Relaxed structures: amorphous W56N39Pd5

A learned potential made each cell by melting and quenching, and DFT then relaxed it at 0 K.

A cell of the glass, with its volume free (N38Pd5W55), relaxed in r2SCAN:
98
Lattice="10.8671 0 0 0 10.8671 0 0 0 10.8671" pbc="T T T"
W 7.178 8.743 0.232
W 7.847 0.441 0.292
N 10.395 3.157 0.265
W 10.725 5.081 0.259
W 9.978 9.394 0.276
W 4.322 3.374 0.68
N 5.872 7.093 0.88
W 1.743 2.85 1.036
W 5.203 0.465 1.056
W 10.237 1.349 1.081
N 0.82 6.965 1.056
W 2.506 5.825 1.225
W 4.131 8.351 1.178
N 7.034 4.489 1.598
W 8.168 6.169 1.584
N 8.394 1.914 1.692
W 1.556 9.024 1.805
N 6.897 10.24 1.995
N 10.369 8.85 2.142
W 6.689 2.636 2.238
N 9.777 5.53 2.245
W 5.295 5.575 2.265
W 6.392 8.282 2.73
N 4.895 3.556 2.755
W 8.784 9.902 2.795
N 10.244 0.468 2.92
W 0.404 4.333 2.881
W 1.378 0.764 2.995
W 3.855 1.775 3.065
N 1.867 2.739 3.14
W 0.244 7.09 3.073
W 3.658 9.887 3.24
W 3.082 4.391 3.296
N 6.996 6.408 3.311
W 2.976 7.266 3.725
W 5.956 10.857 3.832
W 8.97 1.668 3.913
N 6.96 1.876 4.039
N 10.007 3.343 3.967
N 1.531 5.603 3.956
N 4.353 5.843 4.089
N 10.095 6.548 4.699
W 1.269 9.42 4.742
Pd 9.741 8.599 4.867
N 0.993 0.59 5.027
Pd 5.224 8.348 5.04
W 6.545 5.741 5.155
W 3.062 0.723 5.409
N 5.47 4.171 5.636
N 8.077 4.546 5.572
Pd 7.497 9.438 5.657
W 1.224 6.428 5.793
W 7.201 1.17 5.91
W 9.741 3.651 5.932
N 9.174 1.809 6.062
W 3.977 5.46 6.06
W 10.198 0.132 6.232
W 8.978 6.329 6.206
N 0.651 4.453 6.292
W 2.983 8.609 6.27
W 4.84 2.593 6.525
W 5.122 10.444 6.877
N 2.862 1.959 7.104
W 2.258 3.861 7.197
N 6.782 2.535 7.282
N 7.083 6.071 7.255
W 5.827 7.522 7.481
W 0.208 8.466 7.571
N 0.332 1.186 7.747
N 9.467 9.807 7.704
W 7.681 4.234 7.787
W 1.96 10.846 7.836
N 9.589 7.062 7.918
W 10.803 5.421 8.074
W 2.878 6.614 8.149
N 2.119 8.755 8.182
N 9.552 3.711 8.252
W 7.548 9.866 8.391
N 4.129 0.157 8.527
Pd 4.747 4.18 8.7
W 6.027 1.444 8.85
N 4.643 7.404 8.984
N 7.174 8.085 9.08
W 9.951 0.327 9.162
N 7.977 0.908 9.227
W 3.104 1.894 9.32
W 0.223 2.734 9.269
W 3.835 9.192 9.34
W 2.226 4.617 9.693
N 10.647 8.276 9.668
W 8.916 7.252 9.832
Pd 6.907 4.227 10.27
W 1.638 7.79 10.266
N 4.775 1.75 10.432
W 4.479 6.081 10.517
N 8.693 5.498 10.566
W 1.424 0.169 10.781
N 5.101 9.619 10.76

A cell of the glass, with its volume free (N40Pd5W57), relaxed in r2SCAN:
102
Lattice="10.997 0 0 0 10.997 0 0 0 10.997" pbc="T T T"
W 10.568 6.824 0.415
N 7.931 9.571 0.445
N 2.753 10.406 0.356
Pd 4.615 2.052 0.642
W 1.575 8.744 0.705
W 10.55 4.263 0.882
N 1.011 1.375 1.044
N 7.825 1.426 1.15
W 3.646 4.527 1.119
W 9.812 1.337 1.383
N 1.622 4.112 1.402
N 10.446 8.663 1.375
N 9.072 5.609 1.53
W 6.642 8.454 1.651
N 4.667 8.968 1.792
W 4.163 7.028 2.075
W 5.199 10.891 2.099
W 1.598 5.99 2.186
W 9.042 9.762 2.248
W 2.51 0.578 2.283
W 6.727 2.599 2.375
N 9.89 3.024 2.486
W 6.971 5.821 2.46
N 2.175 8.107 2.556
W 0.967 2.829 2.768
N 10.148 0.322 3.045
W 4.228 2.201 3.31
W 0.128 8.11 3.324
N 6.158 1.004 3.43
N 7.574 4.02 3.403
W 9.436 4.727 3.523
Pd 4.788 4.767 3.538
W 3.663 9.33 3.6
N 10.006 6.574 3.79
N 2.286 10.69 4.02
N 8.214 9.906 4.181
W 5.764 7.3 4.277
W 8.452 7.841 4.26
W 2.725 7.044 4.441
W 6.319 10.022 4.465
Pd 2.277 4.416 4.558
N 0.623 3.021 4.695
W 10.031 10.488 4.819
N 4.082 1.547 5.099
W 2.012 1.711 5.206
W 7.42 5.022 5.448
N 0.85 7.448 5.396
W 1.428 9.437 5.496
N 9.507 4.439 5.606
Pd 5.513 2.992 5.676
N 0.648 0.385 5.8
W 10.055 6.342 5.895
W 4.426 5.631 6.059
W 4.433 8.656 6.193
N 8.898 8.068 6.329
N 5.737 10.381 6.282
N 9.246 0.015 6.573
W 0.142 3.507 6.558
W 7.063 7.269 6.682
N 3.036 10.224 6.661
W 1.811 6.224 6.777
W 4.334 0.827 6.941
W 3.14 3.457 7.047
N 7.006 3.617 6.954
N 0.939 9.303 7.539
W 9.958 9.398 7.532
W 1.603 0.394 7.633
N 10.223 2.353 7.716
N 1.585 4.333 7.727
N 4.557 5.059 7.942
N 10.968 6.395 7.878
W 6.495 2.186 8.182
N 4.377 2.273 8.333
W 6.69 5.262 8.341
W 9.232 0.768 8.412
W 2.95 9.193 8.446
W 5.832 10.05 8.366
N 2.633 7.056 8.508
W 4.744 7.151 8.533
N 7.303 0.476 8.812
N 8.599 4.983 8.794
N 8.576 8.828 8.846
W 9.261 6.905 8.891
N 1.977 1.562 9.211
W 0.747 7.907 9.178
W 0.651 5.087 9.334
W 9.438 3.366 9.439
W 4.515 3.971 9.61
W 3.755 0.53 9.734
W 7.033 8.186 9.962
N 2.637 4.624 10.116
N 0.219 3.305 10.196
W 0.972 0.037 10.294
N 9.99 0.779 10.371
W 9.85 9.54 10.417
W 2.759 6.639 10.539
W 2.012 2.702 10.811
Pd 6.869 3.169 10.754
W 8.176 5.541 10.803
W 4.425 9.062 10.763
W 6.611 0.009 10.87
W 5.653 6.176 10.993

A cell of the glass, with its volume free (N38Pd5W55), relaxed in r2SCAN:
98
Lattice="10.8207 0 0 0 10.8207 0 0 0 10.8207" pbc="T T T"
W 5.13 4.334 0.238
N 6.903 5.262 0.601
N 7.819 1.473 0.705
W 4.498 0.293 0.777
N 10.771 6.899 0.824
N 5.206 2.394 1.037
Pd 2.552 4.289 1.154
N 4.594 7.8 1.206
W 7.441 3.385 1.277
N 9.261 4.363 1.308
N 7.187 7.883 1.473
W 10.718 8.776 1.585
N 0.047 1.957 1.663
W 8.4 6.243 1.726
W 2.901 9.093 1.833
N 1.196 10.34 1.821
W 2.062 1.311 1.927
N 9.276 10.134 1.919
W 6.46 1.066 2.35
W 0.021 3.873 2.312
W 1.302 6.324 2.293
W 5.666 8.98 2.472
W 9.359 1.123 2.558
W 3.999 6.392 2.636
W 4.487 2.987 2.784
W 8.321 8.755 2.939
N 7.963 2.365 3.116
N 7.493 5.317 3.091
N 10.145 5.984 3.2
Pd 4.081 0.297 3.449
N 7.068 10.341 3.373
N 4.99 4.856 3.496
Pd 2.326 4.179 3.81
W 6.704 3.701 3.935
W 1.337 10.098 3.939
N 10.365 3.268 4.091
N 10.387 0.57 4.155
W 10.809 7.777 4.182
W 3.75 8.518 4.36
W 8.355 6.266 4.585
Pd 2.394 1.731 4.771
N 8.913 8.334 4.778
W 10.759 5.069 4.976
W 6.017 7.574 4.979
N 1.767 8.323 4.957
W 2.214 6.36 5.235
W 6.025 10.368 5.214
W 4.58 5.255 5.421
W 10.54 2.063 5.602
W 5.157 2 5.724
N 7.041 2.767 5.744
W 9.753 10.183 5.704
N 7.839 10.651 5.859
Pd 3.394 10.458 6.22
W 8.21 4.281 6.446
N 1.357 2.232 6.643
W 2.759 3.794 6.668
N 10.241 4.174 6.71
W 9.426 7.693 6.75
N 5.244 6.619 6.771
W 8.254 1.513 6.908
W 1.316 8.62 6.883
W 5.172 8.644 7.152
N 3.994 2.204 7.394
W 7.185 6.538 7.417
W 0.623 5.661 7.551
W 7.546 9.633 7.676
N 6.691 4.467 7.821
W 3.37 6.522 7.877
N 0.073 7.499 8.127
W 10.223 10.551 8.213
W 5.047 0.627 8.292
W 2.247 1.312 8.251
W 10.387 3.061 8.344
N 1.447 10.188 8.288
W 4.932 3.706 8.398
N 8.377 0.569 8.663
W 3.259 9.508 8.925
N 4.518 7.866 9.089
N 0.195 1.317 9.281
W 2.186 4.451 9.258
W 9.091 7.86 9.323
N 4.169 5.299 9.396
N 7.211 6.908 9.418
N 9.15 3.871 9.511
W 7.553 4.935 9.56
W 1.004 7.332 9.877
N 7.788 9.276 9.851
N 5.084 10.127 10.011
W 7.048 0.225 10.203
N 10.562 9.164 10.169
W 3.43 2.207 10.427
W 1.364 10.482 10.413
W 6.112 8.422 10.476
W 10.485 5.117 10.565
W 0.881 2.532 10.698
W 3.499 6.715 10.7
N 2.403 8.613 10.687

A cell of the glass, with its volume free (N40Pd5W57), relaxed in r2SCAN:
102
Lattice="11.0322 0 0 0 11.0322 0 0 0 11.0322" pbc="T T T"
N 0.09 9.974 0.117
N 8.767 1.189 0.509
W 3.73 2.935 0.58
W 3.695 5.706 0.673
N 5.073 1.513 0.762
N 1.162 6.823 0.873
W 6.742 0.545 1.003
W 10.721 8.22 0.955
W 4.217 9.148 0.972
N 2.375 1.246 1.175
N 7.741 3.623 1.166
N 8.758 8.637 1.266
N 2.507 4.312 1.44
W 9.434 10.6 1.437
N 5.062 4.277 1.475
W 9.36 4.74 1.623
Pd 5.962 7.086 1.728
W 1.37 10.292 1.673
N 5.606 10.257 2.019
W 1.446 2.954 2.182
N 10.561 2.247 2.396
N 3.844 6.671 2.389
W 1.998 7.789 2.354
W 8.423 2.067 2.486
N 0.159 4.592 2.529
W 8.468 6.928 2.539
W 7.348 9.386 2.563
N 3.14 9.553 2.724
W 6.68 4.461 2.813
W 3.114 0.853 3.145
W 10.917 0.687 3.542
W 10.85 6.285 3.635
W 10.685 8.926 3.567
N 6.566 2.694 3.843
N 2.619 2.752 3.791
W 4.905 9.817 3.883
N 1.762 6.408 4.036
W 10.577 3.52 4.153
W 6.551 6.6 4.307
N 5.203 4.958 4.386
W 3.637 6.354 4.383
N 6.717 10.289 4.389
W 2.024 9.986 4.477
W 8.691 10.645 4.509
W 4.432 3.017 4.571
N 4.841 7.956 4.645
W 6.334 1.145 5.035
W 8.882 5.487 4.981
Pd 8.604 8.112 5.215
W 1.67 1.798 5.355
N 0.886 3.672 5.486
N 8.957 3.613 5.582
W 1.346 7.769 5.579
W 6.812 3.918 5.654
W 9.349 1.705 5.751
Pd 3.909 0.206 5.955
N 9.043 9.886 6.283
W 0.059 10.483 6.301
W 3.91 8.46 6.386
W 4.753 5.379 6.591
N 1.223 6.082 6.746
W 2.203 4.207 6.803
W 10.267 6.612 6.965
W 4.613 2.509 7.142
Pd 7.427 6.536 7.127
N 5.375 7.194 7.103
N 0.088 8.635 7.233
Pd 7.311 1.755 7.485
W 9.091 3.944 7.64
W 8.995 8.731 8.03
N 4.433 9.336 8.071
W 2.254 1.501 8.246
W 2.41 6.509 8.232
W 10.097 1.435 8.252
W 5.749 10.811 8.27
W 6.572 4.253 8.374
N 10.365 5.281 8.462
N 4.253 1.032 8.672
W 5.198 6.803 9.008
N 7.098 9.481 8.987
W 0.515 9.733 8.958
N 9.742 10.55 8.971
W 1.1 3.887 9.104
W 3.929 4.325 9.177
N 0.521 2.018 9.263
N 2.125 10.705 9.333
N 1.482 8.004 9.393
W 3.25 8.954 9.494
W 8.67 5.871 9.689
W 8.037 0.18 9.762
W 5.791 2.008 9.84
N 2.694 2.837 9.866
N 9.718 7.743 9.916
N 2.312 5.432 10.029
W 0.401 6.392 10.109
W 8.184 2.858 10.288
N 6.769 6.696 10.286
W 7.821 8.357 10.528
W 3.601 0.368 10.681
N 4.14 7.582 10.687
N 10.106 4.961 10.91
W 6.37 4.858 11.008

A cell of the glass, with its volume free (N38Pd5W55), relaxed in r2SCAN:
98
Lattice="10.8433 0 0 0 10.8433 0 0 0 10.8433" pbc="T T T"
W 1.855 7.638 0.033
N 7.347 4.912 0.279
N 0.283 1.177 0.375
N 10.707 7.313 0.596
N 7.852 7.753 0.588
W 8.866 6.319 0.722
N 9.214 10.057 0.73
N 4.467 2.429 0.755
N 1.596 3.915 0.769
W 10.577 3.056 0.938
N 1.259 9.651 0.87
Pd 7.279 1.724 1.11
W 2.998 5.381 1.207
N 4.749 8.408 1.937
W 10.486 8.922 1.907
W 5.576 10.211 1.91
W 0.993 0.488 2.115
W 3.537 1.117 2.095
W 7.68 4.141 2.084
W 2.824 9.122 2.144
W 0.78 6.318 2.32
W 4.742 3.533 2.48
W 8.311 10.574 2.533
N 4.448 5.594 2.595
W 1.576 3.245 3.004
N 8.677 8.731 3.019
Pd 9.647 1.906 3.222
W 9.969 4.521 3.255
N 6.437 3.727 3.55
W 6.254 1.623 3.743
N 8.183 5.599 3.708
W 4.726 7.249 3.655
N 6.563 10.384 3.706
N 2.042 1.347 3.764
W 9.49 7.123 3.807
N 3.469 8.861 4.043
W 3.191 4.927 4.241
W 1.756 7.65 4.302
N 6.373 7.743 4.367
Pd 10.778 9.903 4.364
W 2.562 10.426 4.842
W 7.819 9.065 4.888
W 3.817 2.057 5.045
N 3.455 6.745 5.148
N 1.715 3.54 5.172
W 0.577 5.259 5.249
W 0.543 1.8 5.348
W 5.677 3.94 5.342
Pd 8.731 0.809 5.398
Pd 8.68 3.72 5.505
W 5.407 10.458 5.466
W 7.262 6.31 5.63
N 1.103 7.096 6.059
N 0.969 10.799 6.065
W 10.071 7.758 6.249
W 6.476 1.652 6.482
N 3.656 9.903 6.471
W 4.378 5.943 6.734
N 8.676 9.16 6.671
N 5.759 7.261 6.807
N 3.144 2.13 6.925
N 0.289 2.316 7.238
W 9.482 5.601 7.495
N 0.535 4.979 7.553
W 9.146 2.385 7.741
W 1.924 3.579 7.684
W 6.956 4.255 7.718
W 7.422 8.003 7.774
W 4.787 8.764 7.784
W 4.024 0.566 7.924
N 7.581 6.058 7.879
W 0.549 9.946 7.935
W 4.576 3.178 7.989
W 1.464 6.798 7.996
N 3.404 7.296 7.97
W 8.191 10.667 7.965
N 2.032 0.325 8.479
N 10.065 0.201 8.714
N 5.424 4.915 8.897
W 6.896 1.727 9.183
W 0.681 1.763 9.18
N 1.163 8.505 9.152
N 8.717 8.93 9.152
W 3.537 5.502 9.313
W 10.132 7.598 9.383
N 6.145 8.353 9.392
N 4.046 10.057 9.5
N 9.629 5.617 9.661
W 0.812 4.756 9.801
W 8.793 3.786 10.033
W 9.246 0.903 10.448
W 2.937 2.929 10.373
W 5.778 3.722 10.55
W 2.365 10.815 10.469
W 5.02 0.749 10.593
W 7.415 9.684 10.642
W 4.74 8.637 10.697
N 3.787 6.842 10.773

A cell of the glass, with its volume free (N40Pd5W57), relaxed in r2SCAN:
102
Lattice="10.9131 0 0 0 10.9131 0 0 0 10.9131" pbc="T T T"
N 0.661 3.026 0.128
N 0.047 8.83 0.216
W 9.651 3.642 0.365
N 4.31 3.074 0.567
W 4.661 0.995 0.679
N 6.467 2.047 0.992
W 3.751 5.046 0.977
W 1.06 5.115 1.021
W 1.734 9.981 0.983
N 8.199 10.341 1.186
N 2.598 1.003 1.268
W 7.444 8.355 1.385
W 4.709 9.101 1.426
N 9.053 2.166 1.608
W 6.04 3.922 1.768
W 8.34 5.658 1.816
W 10.018 0.224 1.854
W 0.224 7.697 1.884
N 10.251 4.536 2.215
N 5.474 10.837 2.197
Pd 5.577 6.7 2.437
N 2.438 4.069 2.528
Pd 2.858 7.04 2.554
N 0.224 9.771 2.58
N 3.114 9.326 2.67
W 2.309 2.162 2.791
N 0.427 1.741 2.967
N 7.726 4.15 3.084
W 7.21 10.547 3.214
W 9.639 2.842 3.321
N 8.164 8.79 3.36
N 5.043 3.219 3.485
N 9.014 0.486 3.589
W 4.876 1.208 3.6
W 0.92 5.451 3.562
W 9.162 7.188 3.732
W 3.939 4.9 3.849
W 1.585 9.072 3.899
N 0.301 7.337 4.032
W 6.947 2.642 4.231
W 4.379 8.534 4.209
W 7.006 5.609 4.385
N 0.275 3.799 4.642
N 1.525 10.848 4.821
W 6.906 8.349 4.892
N 4.373 10.494 4.866
W 0.62 1.745 5.109
N 2.378 5.225 5.062
N 8.704 2.775 5.22
N 8.89 5.76 5.16
W 8.718 0.728 5.464
W 2.564 7.165 5.499
W 3.177 1.128 5.569
W 6.086 0.332 5.862
W 5.148 3.463 5.866
Pd 5.133 6.401 6.099
W 9.968 4.339 6.176
W 1.749 3.682 6.269
N 7.75 8.376 6.63
W 1.425 10.071 6.634
W 4.028 9.524 6.654
N 3.481 2.724 6.912
W 7.854 6.326 6.946
N 9.378 10.491 6.935
W 7.632 2.87 6.99
N 0.314 8.509 7.295
W 10.373 1.379 7.496
W 0.159 6.443 7.499
N 2.091 6.481 7.542
N 9.559 3.199 7.797
W 9.326 8.613 7.806
W 4.981 1.527 8.032
N 5.829 3.414 7.953
W 6.192 8.637 7.996
W 7.661 0.189 8.077
W 2.209 1.681 8.2
W 3.662 7.336 8.199
N 2.717 9.221 8.199
N 0.87 0.175 8.433
W 5.898 5.455 8.454
W 0.467 3.582 8.941
W 8.79 4.752 8.924
N 10.802 5.504 9.135
N 9.283 0.659 9.285
Pd 2.736 5.077 9.402
W 1.003 9.202 9.36
N 3.643 0.875 9.532
N 6.467 0.971 9.535
W 3.912 9.74 9.812
W 7.777 7.21 9.898
N 7.976 3.268 10.097
W 0.121 1.021 10.235
W 5.939 3.034 10.156
W 10.368 7.047 10.342
W 9.262 9.742 10.285
W 6.448 9.89 10.261
W 5.25 7.058 10.474
W 2.538 2.595 10.565
N 5.555 5.044 10.753
N 8.861 5.605 10.77
W 8.157 1.338 10.909
Pd 2.529 7.461 10.857
